Relaxed surfaces of LaAl3Te6 (I422)

Miller indices refer to the conventional cell with roughly a = 8.0 Å, c = 20.2 Å. A slab's termination, or an adsorbate's site, needn't be the most stable one. Unless it was free, the lattice is the bulk crystal's, which may come from another functional.

A (100) slab (18 Al, 6 La and 36 Te atoms), relaxed in r2SCAN:
60
Lattice="8.1995 0 0 0 20.2066 0 0 0 26.7705" pbc="T T F"
Te 5.344 1.737 7.637
Te 2.856 18.469 7.637
Te 5.6 8.252 7.765
Te 2.599 11.955 7.765
Te 2.329 5.121 7.877
Te 5.871 15.085 7.877
Al 4.1 10.103 8.992
Al 4.1 0 9.127
Al 3.947 3.292 9.073
Al 4.252 16.915 9.073
Al 3.953 6.727 9.159
Al 4.247 13.48 9.159
La 8.128 6.707 9.57
La 0.071 13.5 9.57
Te 2.552 8.522 10.453
Te 5.647 11.684 10.453
Te 5.414 5.04 10.586
Te 2.785 15.166 10.586
Te 2.71 1.695 10.734
Te 5.49 18.511 10.734
Te 6.74 1.7 11.953
Te 1.443 5.045 11.987
Te 6.73 8.405 11.992
Te 1.47 11.801 11.992
Te 6.756 15.161 11.987
Te 1.459 18.507 11.953
Al 0 0 13.385
La 4.1 3.107 13.385
Al 0 3.296 13.385
Al 0 6.757 13.385
Al 0 10.103 13.385
Al 0 13.45 13.385
Al 0 16.911 13.385
La 4.1 17.099 13.385
Te 1.459 1.7 14.817
Te 6.756 5.045 14.784
Te 1.47 8.405 14.778
Te 6.73 11.801 14.778
Te 1.443 15.161 14.784
Te 6.74 18.507 14.817
Te 5.49 1.695 16.036
Te 2.71 18.511 16.036
Te 2.785 5.04 16.184
Te 5.414 15.166 16.184
Te 5.647 8.522 16.318
Te 2.552 11.684 16.318
La 0.071 6.707 17.201
La 8.128 13.5 17.201
Al 4.1 0 17.643
Al 4.247 6.727 17.611
Al 3.953 13.48 17.611
Al 4.252 3.292 17.697
Al 3.947 16.915 17.697
Al 4.1 10.103 17.778
Te 5.871 5.121 18.894
Te 2.329 15.085 18.894
Te 2.599 8.252 19.006
Te 5.6 11.955 19.006
Te 2.856 1.737 19.133
Te 5.344 18.469 19.133

A (110) slab (12 Al, 4 La and 24 Te atoms), relaxed in r2SCAN:
40
Lattice="11.5958 0 0 -5.7979 10.1033 0 0 0 27.2358" pbc="T T F"
Te 8.697 1.772 8.645
Te 3.119 4.832 8.588
Te -2.95 8.411 8.615
La 5.8 3.119 8.69
Te 0.938 8.404 10.232
Al 2.863 6.737 10.52
Al -2.732 6.838 10.635
Te 0.818 1.737 10.711
Te 4.928 8.331 10.719
Al -3.153 9.949 10.673
Al 2.895 10.025 10.674
Al 2.889 3.312 10.754
Al 8.837 3.332 10.771
Te -0.817 5.051 10.767
Te 6.784 5.068 10.842
Te 4.789 1.482 11.019
Te 8.737 1.628 12.723
Te 2.825 5.121 12.656
Te -3.027 8.345 12.748
La -0.074 3.256 13.588
La 5.724 6.848 13.648
Te 2.771 1.759 14.487
Te 2.939 8.475 14.513
Te 8.623 4.982 14.58
Te -1.009 8.621 16.216
Te 0.986 5.035 16.394
Te -0.87 1.772 16.517
Te 4.981 5.053 16.469
Al -2.909 6.791 16.482
Al 3.039 6.771 16.464
Te 6.616 8.366 16.525
Al 8.693 0.079 16.561
Al 2.644 0.154 16.563
Al 3.066 3.265 16.601
Al 8.661 3.366 16.716
Te 6.736 1.7 17.004
La 0.002 6.984 18.546
Te 2.848 1.692 18.62
Te -2.679 5.271 18.648
Te 2.9 8.331 18.59

A (101) slab (12 Al, 4 La and 24 Te atoms), relaxed in r2SCAN with the first 18 atoms held:
40
Lattice="8.1995 0 0 -4.0997 10.9034 0 0 0 30.9806" pbc="T T F"
La 4.1 1.457 12.264
Al 0 1.555 12.304
Te -1.4 6.791 12.847
Te -2.634 10.416 12.986
Al 0 4.724 13.59
Te 1.4 9.952 14.129
Te 6.766 2.601 14.275
Al 0 7.82 14.846
Te 2.667 2.137 15.418
Te 1.4 5.689 15.563
Al 4.1 0.013 16.103
Te 5.565 5.225 16.706
Te -1.4 8.85 16.845
Al 4.1 3.182 17.389
La 0 3.28 17.428
Te 2.634 8.386 17.989
Te 5.533 1.059 18.073
Al 4.1 6.279 18.645
Te 2.325 5.442 7.825
Te -2.52 8.296 8.962
Al 3.224 3.387 9.129
Te 2.93 0.947 9.23
Al 4.03 6.396 9.664
La -0.037 6.302 10.073
Te 6.804 0.673 10.288
Te 5.451 4.224 10.256
Al 4.227 9.518 10.9
Te 1.438 3.701 11.591
Te 2.634 7.462 11.572
Te 1.422 0.556 19.336
Te 2.619 4.194 19.283
La 0.095 9.102 19.885
Al 3.992 9.394 20.015
Te -1.362 3.707 20.314
Te -2.696 7.344 20.631
Al -0.076 1.605 21.318
Al 0.611 4.634 21.756
Te 2.481 10.457 21.877
Te 1.216 7.046 21.979
Te 1.295 2.682 23.218
